Relaxed surfaces of Bi2Ti2O7 (P212121)

Miller indices refer to the conventional cell with roughly a = 7.3 Å, b = 7.3 Å, c = 10.3 Å. A slab's termination, or an adsorbate's site, needn't be the most stable one. Unless it was free, the lattice is the bulk crystal's, which may come from another functional.

A (112) slab (24 Bi, 84 O and 24 Ti atoms), relaxed in r2SCAN with the first 52 atoms held:
132
Lattice="10.4755 0 0 0.0793 14.7705 0 0 0 25.8003" pbc="T T F"
O 6.393 1.282 10.932
O 3.965 5.038 10.94
O 3.809 2.212 11.044
O 6.573 5.881 11.005
O 4.028 9.624 11.018
O 4.029 12.408 11.043
O 6.541 13.277 10.993
O 6.516 8.717 11.065
O 1.34 0.09 12.318
Ti 5.185 1.771 12.288
Ti 5.282 5.54 12.291
O 8.474 0.016 12.416
Bi 10.012 1.573 12.442
O 1.977 11.053 12.431
O 9.374 11.075 12.392
Bi 0.461 12.651 12.41
O 5.859 3.617 12.482
O 8.939 3.578 12.503
O 1.88 3.819 12.464
O 4.561 7.294 12.522
O 8.596 7.427 12.477
Ti 5.104 12.877 12.55
O 4.518 14.74 12.549
O 1.219 7.195 12.595
Ti 5.339 9.259 12.555
O 5.957 11.034 12.633
Bi 0.102 5.301 12.894
Bi 10.324 8.991 12.864
O 6.517 1.422 13.81
O 3.808 2.22 13.828
O 6.642 5.803 13.78
O 3.872 9.503 13.843
O 6.598 13.321 13.83
O 3.891 5.108 13.88
O 6.518 8.68 13.936
O 3.946 12.442 13.93
Bi 2.711 0.348 14.114
Bi 7.376 3.586 14.079
Bi 3.023 7.311 14.08
Bi 7.735 11.456 14.118
Ti 2.733 3.725 14.307
Ti 7.85 7.156 14.277
Ti 7.696 0.037 14.381
Ti 2.554 10.851 14.353
O 9.163 1.323 14.633
O 1.195 12.338 14.625
O 1.296 2.166 14.697
O 9.226 5.909 14.71
O 9.227 8.693 14.735
O 1.264 9.563 14.686
O 9.086 13.268 14.737
O 1.239 5.003 14.758
O 9.176 1.623 7.351
Bi 6.034 1.292 7.763
O 0.219 7.372 8.42
O 4.286 0.504 8.641
O 9.939 10.964 8.65
O 0.545 14.586 8.615
Ti 10.162 1.659 8.669
O 6.367 3.12 8.771
O 9.833 3.837 8.812
O 3.138 3.935 8.796
O 3.493 11.22 8.836
O 7.208 14.615 8.777
Bi 4.844 5.072 8.93
O 7.265 7.606 8.889
O 6.513 11.057 8.947
O 4.066 7.188 8.992
Bi 5.584 8.95 9.047
Ti 10.438 5.587 9.146
Ti 10.483 9.103 9.052
Ti 0.075 12.873 9.054
Bi 5.195 12.741 9.151
O 1.41 2.221 9.893
O 1.545 9.401 9.961
Bi 2.746 0.518 10.183
O 9.005 1.523 10.185
Bi 7.999 3.577 10.18
O 1.332 12.398 10.217
O 9.178 13.178 10.16
O 1.33 5.327 10.257
O 9.108 5.914 10.265
O 9.26 8.87 10.318
Bi 8.218 11.088 10.35
Ti 2.836 10.998 10.471
Ti 2.485 3.666 10.572
Ti 7.798 7.307 10.625
Bi 2.761 7.537 10.628
Ti 7.651 14.703 10.626
Ti 10.464 1.782 15.995
Ti 10.463 12.804 16.009
O 6.943 0.109 16.116
O 3.303 3.611 16.106
O 6.947 7.059 16.109
O 3.444 11.04 16.051
O 0.758 14.674 16.196
O 9.889 3.596 16.301
Ti 0.108 5.612 16.291
O 0.827 7.347 16.315
Ti 10.305 9.186 16.284
O 9.669 11.04 16.286
O 6.727 11.264 16.36
O 3.863 7.353 16.492
Bi 5.281 9.238 16.573
O 6.843 3.726 16.709
Bi 5.139 13.01 16.799
Bi 5.515 5.518 16.859
O 3.67 0.16 17.075
Bi 5.118 1.944 17.223
O 1.358 12.437 17.415
O 9.08 1.393 17.455
O 9.137 5.814 17.498
O 9.213 8.551 17.547
O 1.287 9.65 17.538
O 9.187 13.362 17.545
O 1.331 2.032 17.568
O 1.416 5.076 17.645
Ti 7.757 0.08 17.731
Ti 2.384 3.518 17.651
Ti 2.716 11.071 17.689
Ti 7.731 7.358 17.774
Bi 2.316 7.789 17.948
Bi 8.553 3.659 17.964
Bi 8.126 11.526 17.968
Bi 1.892 14.547 18.018
O 6.66 8.789 18.13
O 3.769 9.497 18.189
O 6.726 13.238 18.273
O 3.859 12.316 18.384
O 6.586 1.239 18.58
O 3.896 3.12 18.601
O 6.637 6.019 18.553

A (111) slab (24 Bi, 84 O and 24 Ti atoms), relaxed in r2SCAN with the first 51 atoms held:
132
Lattice="10.4755 0 0 -5.1981 11.6564 0 0 0 28.7809" pbc="T T F"
Ti 5.025 10.463 11.607
O 1.24 2.35 11.753
O -1.181 8.703 12.029
O 1.898 8.695 12.073
O 5.878 8.74 12.27
Bi 7.909 1.428 12.382
O 6.494 3.337 12.358
O 3.886 2.517 12.564
Ti 2.418 1.217 12.733
O -3.957 11.289 12.682
Ti 5.26 7.033 12.758
Bi -0.231 6.876 13.137
O 3.867 10.487 13.055
O 4.482 5.158 13.35
O -1.959 5.27 13.265
O 1.14 5.088 13.451
Bi -2.82 9.611 13.545
O -1.469 11.526 13.558
Ti 5.203 3.422 13.686
O 1.116 10.609 13.746
O 3.792 7.672 13.903
Ti 2.475 9.112 13.96
Bi 0.023 3.386 14.334
O 6.438 6.921 14.252
O 1.8 1.843 14.395
O 8.859 1.627 14.509
O 5.78 1.658 14.477
O 1.184 7.995 14.684
Bi 2.944 5.668 14.822
Ti -0.093 11.502 14.877
O 6.563 4.142 15.015
O -1.328 7.186 15.006
Ti 7.771 5.583 15.058
Bi 4.734 11.363 15.087
O 3.812 3.515 15.33
O -3.937 9.916 15.438
O 3.196 9.877 15.555
O -0.839 9.876 15.695
O -1.329 4.538 15.864
Bi 7.297 2.134 16.002
O 3.729 0.76 16.196
Ti 2.654 2.338 16.173
O 1.159 3.693 16.196
Bi 5.579 7.85 16.225
Ti -0.253 8.109 16.286
O 1.24 11.653 16.432
O 4.017 6.349 16.708
O 7.096 6.341 16.752
O 0.6 6.387 16.949
O 1.216 0.983 17.037
Bi -2.567 10.731 17.061
O 0.681 10.268 7.014
O 6.988 2.381 7.258
O 1.327 5.262 7.599
O 3.681 11.062 7.623
O -1.379 4.748 7.815
Bi 2.092 3.069 8.011
Bi 7.094 0.269 8.072
Ti -0.033 9.27 8.242
Ti 7.961 3.422 8.327
O -0.676 7.473 8.355
Bi 4.89 9.529 8.435
O 3.7 1.263 8.555
Ti 0.023 5.63 8.648
O 6.414 7.46 8.823
O 3.545 7.631 8.756
O -1.483 10.109 9.016
O 1.181 1.383 9.141
O 8.973 2.117 9.057
Ti 2.591 0.003 9.464
O 3.332 3.901 9.483
Bi 5.091 6.022 9.536
O 1.208 9.282 9.597
O 0.581 3.917 9.704
O 6.949 4.07 9.764
O -4.081 10.52 9.943
Bi -2.287 7.828 9.962
O 1.349 6.48 10.222
Ti -0.149 2.113 10.316
Ti 2.569 7.921 10.294
Bi 4.837 2.122 10.365
O 3.93 9.594 10.371
O -1.474 5.817 10.551
O 6.487 0.701 10.705
O 3.328 0.503 11.027
O 9.672 0.599 11.196
Bi 2.081 4.579 11.162
O 3.897 6.844 11.25
Ti 7.825 4.699 11.405
O 6.41 6.085 11.49
O 9.012 3.131 11.582
Bi 0.396 10.216 11.565
O 9.071 0.294 17.226
Ti -0.203 4.767 17.266
Ti 2.433 10.477 17.314
O 1.184 8.966 17.437
Bi 4.965 4.437 17.504
O -1.403 8.214 17.774
O 3.306 2.953 17.904
O -0.576 2.995 18.192
O 3.718 9.266 18.17
Ti -0.059 1.109 18.344
Bi 2.543 7.417 18.403
O 6.336 8.232 18.425
O -1.535 5.334 18.484
O 6.658 2.854 18.712
Ti -2.861 6.896 18.772
O 1.835 11.132 19.009
O -4.677 11.043 19.119
O 3.808 5.003 19.27
Bi 5.324 1.176 19.547
O 1.466 1.723 19.621
Bi -0.485 8.868 19.647
Ti 2.604 3.144 19.717
Bi 8.424 3.52 19.707
O -1.651 10.881 19.675
O 6.492 5.686 19.757
Ti 5.093 9.292 19.809
O 9.104 1.296 19.947
O 4.265 7.547 20.084
O -1.946 7.517 20.224
O 1.318 7.383 20.327
O 1.421 4.371 20.487
Ti 4.782 5.915 20.514
Ti 2.8 11.609 20.474
O 3.908 2.445 20.686
Bi -3.352 11.418 20.794
O 3.781 10.176 20.907
O -4.073 9.373 20.995
O 6.536 0.79 21.242
Bi 1.66 5.929 21.801
O 3.747 5.612 21.98

A (113) slab (32 Bi, 112 O and 32 Ti atoms), relaxed in r2SCAN with the first 66 atoms held:
176
Lattice="10.4755 0 0 -5.1187 18.8502 0 0 0 26.2172" pbc="T T F"
O 3.808 0.099 11.044
Bi -2.408 17.057 10.958
Ti 5.339 7.252 11.174
O 3.888 15.121 11.206
Ti 2.577 16.7 11.159
Bi -0.151 6.927 11.425
O 1.977 9.035 11.404
O -1.102 9.063 11.37
Bi 7.376 1.389 11.558
O 5.957 8.976 11.598
O 3.891 2.921 11.66
O 6.642 3.622 11.698
Bi 0.461 10.606 11.696
O 4.044 17.912 11.657
Ti 2.733 1.481 11.808
Ti 5.104 10.8 11.878
O -3.823 18.726 11.885
O 1.419 12.79 12.039
O -1.922 12.698 12.12
O 4.518 12.627 12.241
Bi 3.023 5.042 12.288
Ti 5.264 14.445 12.339
O 6.518 6.413 12.415
O 1.239 2.646 12.5
Ti 7.85 4.851 12.451
O 3.872 7.238 12.485
Bi -0.384 14.221 12.451
O 9.226 3.544 12.631
O -1.457 16.175 12.904
O 5.939 16.217 12.89
O 1.959 16.418 12.912
Bi 7.735 9.099 13.137
O 3.946 10.103 13.147
Ti 5.362 18.141 13.08
O -1.249 6.269 13.201
Ti 2.554 8.46 13.25
O 6.598 10.984 13.22
O 1.264 7.131 13.323
O 3.319 1.104 13.632
Bi 0.181 17.788 13.625
O 6.418 0.854 13.703
O 9.759 0.965 13.65
O 1.195 9.865 13.807
O 6.596 13.804 13.763
Bi 2.79 12.692 13.851
O 3.887 14.584 13.937
Ti 0.062 2.886 14.067
O -1.389 10.755 14.099
Ti -2.7 12.334 14.052
Bi 5.047 2.562 14.318
O 4.096 4.698 14.263
O 7.175 4.669 14.297
O 0.68 4.61 14.491
Bi -3.02 15.874 14.451
Bi 5.659 6.24 14.589
O -1.233 13.546 14.551
O 3.97 17.405 14.554
O -3.754 18.106 14.592
Ti 2.812 15.965 14.701
Ti -0.173 6.434 14.771
O 1.375 14.36 14.779
O 6.617 8.424 14.932
O 3.276 8.333 15.013
O -0.759 8.261 15.135
Bi 8.221 0.677 15.181
Ti -0.013 10.079 15.232
O 4.003 17.954 7.02
O 1.252 0.848 7.502
O -0.858 10.362 7.511
Bi -1.96 17.497 7.462
O -1.52 15.384 7.603
O 1.254 15.94 7.59
Ti 2.439 17.291 7.813
Bi 5.015 7.833 7.922
O 3.654 9.515 7.943
Bi 7.667 2.779 8.01
O 1.357 3.578 7.953
O 8.799 4.52 8.013
O 6.46 9.318 7.958
O 1.36 18.74 8.159
O 3.849 0.783 8.324
Ti 2.33 2.006 8.362
O 0.556 13.359 8.357
Ti 0.04 11.568 8.492
Bi 2.401 5.253 8.596
O -1.55 7.229 8.587
Bi 5.205 11.257 8.65
O -3.209 13.155 8.558
O 4.31 13.4 8.711
Ti -0.107 15.104 8.689
Bi 5.122 18.62 8.715
Bi 5.927 14.727 8.765
O -3.565 17.259 8.84
O 3.779 3.518 8.913
O 6.464 4.253 8.978
O 1.533 7.743 8.968
Bi -2.079 9.278 8.964
Ti 7.971 5.799 9.08
O 3.314 16.955 9.327
O -0.749 17.163 9.256
O 1.339 10.698 9.437
Ti 5.217 0.082 9.482
Ti 2.52 9.052 9.473
O 8.716 1.934 9.626
O 6.437 6.884 9.562
O 4.075 7.835 9.832
O -1.142 11.65 9.856
O 1.717 1.808 10.075
O 5.824 1.812 10.05
Bi 2.563 13.595 10.148
Ti 5.145 3.657 10.178
Ti -2.576 12.845 10.308
O -1.244 14.495 10.295
O 1.341 15.385 10.323
O 4.049 10.677 10.358
O 1.441 5.058 10.465
O 6.545 11.497 10.476
Bi 0.052 3.241 10.664
O 8.707 5.424 10.747
O 4.538 5.324 10.816
O 6.452 14.323 10.852
O 1.352 18.243 10.932
Bi 4.871 9.876 15.232
O 1.221 2.194 15.416
O 1.342 17.17 15.418
Ti 2.65 0.537 15.488
O 9.168 2.861 15.49
O -1.11 18.142 15.571
O 0.646 11.812 15.827
O 7.117 11.962 15.779
Ti 0.054 13.786 15.927
O -1.367 5.734 15.961
O 1.403 6.619 16.012
Bi 2.29 4.593 16.079
O 3.912 2.019 16.184
O 6.497 2.715 16.169
Ti 7.944 4.283 16.269
O 3.608 11.8 16.267
O 3.478 15.53 16.437
O 1.372 9.416 16.629
O -0.593 15.41 16.567
Bi 5.635 17.633 16.664
O 6.545 5.515 16.827
Ti 2.427 7.951 16.828
O 9.467 0.403 17.042
O 3.879 6.01 16.956
Bi -2.093 8.059 17.008
O -1.433 10.134 16.967
O 1.81 0.164 17.078
Ti 0.184 17.441 17.196
Ti -2.48 11.679 17.338
Bi 5.374 13.612 17.258
O -3.629 15.318 17.339
Ti 5.304 2.116 17.392
Bi -0.115 2.449 17.397
O 4.146 8.938 17.401
O -1.286 13.009 17.384
Bi 1.969 11.507 17.479
O 1.43 13.69 17.481
O 5.723 0.401 17.669
O 8.56 3.662 17.821
O 1.009 4.542 17.868
Ti 2.55 15.081 17.908
Ti 5.173 5.409 18.01
O 1.485 16.532 18.219
Bi -1.784 15.143 18.339
O -1.233 17.209 18.251
O 4.952 3.634 18.449
O 6.69 9.233 18.429
O 6.648 12.324 18.419
O -0.77 7.404 18.498
O 2.195 7.476 18.605
Ti 5.186 8.563 18.803
O 3.959 14.284 18.773
Bi 0.672 6.181 19.212
O 5.396 6.818 19.208
